Relaxed structures: P4/nmm BaZrN2(001) on Fd-3m Ge(100)

1 cell of BaZrN2(001) on 1 of Ge(100), with [010] along [011]; the film is strained by −3.9% and −3.9% in the plane and +5.0% along its normal. The learned potential PET-MAD placed the film on the substrate, for up to three pairs of terminations. DFT then relaxed up to 6 Å on each side of the interface, with the rest of the substrate held and the rest of the film rigid, and the same atoms of each slab alone.

The interface (6 Ba, 16 Ge, 2 H, 12 N and 6 Zr atoms), relaxed in r2SCAN+rVV10:
42
Lattice="4.0008 0 0 0 4.0008 0 0 0 61.44" pbc="T T F"
H 1.194 2.016 6.907
H 2.812 2.007 6.912
Ge 0.005 2.009 7.852
Ge 0.003 0.008 9.229
Ge 2.004 0.005 10.638
Ge 2.001 2.005 12.059
Ge 0 2 13.476
Ge 0 0 14.89
Ge 2 0 16.305
Ge 2 2 17.719
Ge 0 2 19.134
Ge 0 0 20.548
Ge 2 0 21.963
Ge 2 2 23.377
Ge 3.995 1.998 24.8
Ge 0.023 3.998 26.223
Ge 2.011 3.996 27.665
Ge 1.22 1.995 28.932
Ba 3.549 3.994 30.598
N 1.691 1.994 30.873
Zr 1.62 1.993 32.886
N 3.618 1.993 33.696
N 1.619 3.993 33.68
Zr 3.617 3.993 34.495
N 3.615 3.993 36.506
Ba 1.616 1.993 36.783
Ba 3.617 3.993 39.374
N 1.616 1.992 39.651
Zr 1.616 1.992 41.666
N 3.616 1.991 42.464
N 1.616 3.992 42.468
Zr 3.616 3.992 43.267
N 3.615 3.993 45.283
Ba 1.616 1.993 45.56
Ba 3.617 3.993 48.15
N 1.616 1.992 48.427
Zr 1.617 1.992 50.444
N 3.619 1.989 51.226
N 1.616 3.99 51.227
Zr 3.615 3.99 52.04
N 3.611 3.986 54.042
Ba 1.621 1.99 54.537

The strained slab of P4/nmm BaZrN2(001) alone (6 Ba, 12 N and 6 Zr atoms), relaxed in r2SCAN+rVV10:
24
Lattice="4.0008 0 0 0 4.0008 0 0 0 38.4" pbc="T T F"
Ba 3.598 3.989 7.237
N 1.594 1.988 7.615
Zr 1.595 1.989 9.622
N 3.596 1.989 10.426
N 1.595 3.989 10.426
Zr 3.595 3.989 11.223
N 3.594 3.989 13.24
Ba 1.595 1.989 13.517
Ba 3.596 3.989 16.107
N 1.595 1.988 16.384
Zr 1.595 1.988 18.4
N 3.595 1.988 19.198
N 1.595 3.988 19.201
Zr 3.595 3.988 20.001
N 3.594 3.989 22.016
Ba 1.595 1.989 22.293
Ba 3.596 3.989 24.884
N 1.595 1.988 25.161
Zr 1.596 1.988 27.177
N 3.598 1.985 27.959
N 1.595 3.986 27.96
Zr 3.594 3.986 28.774
N 3.59 3.982 30.776
Ba 1.6 1.986 31.271
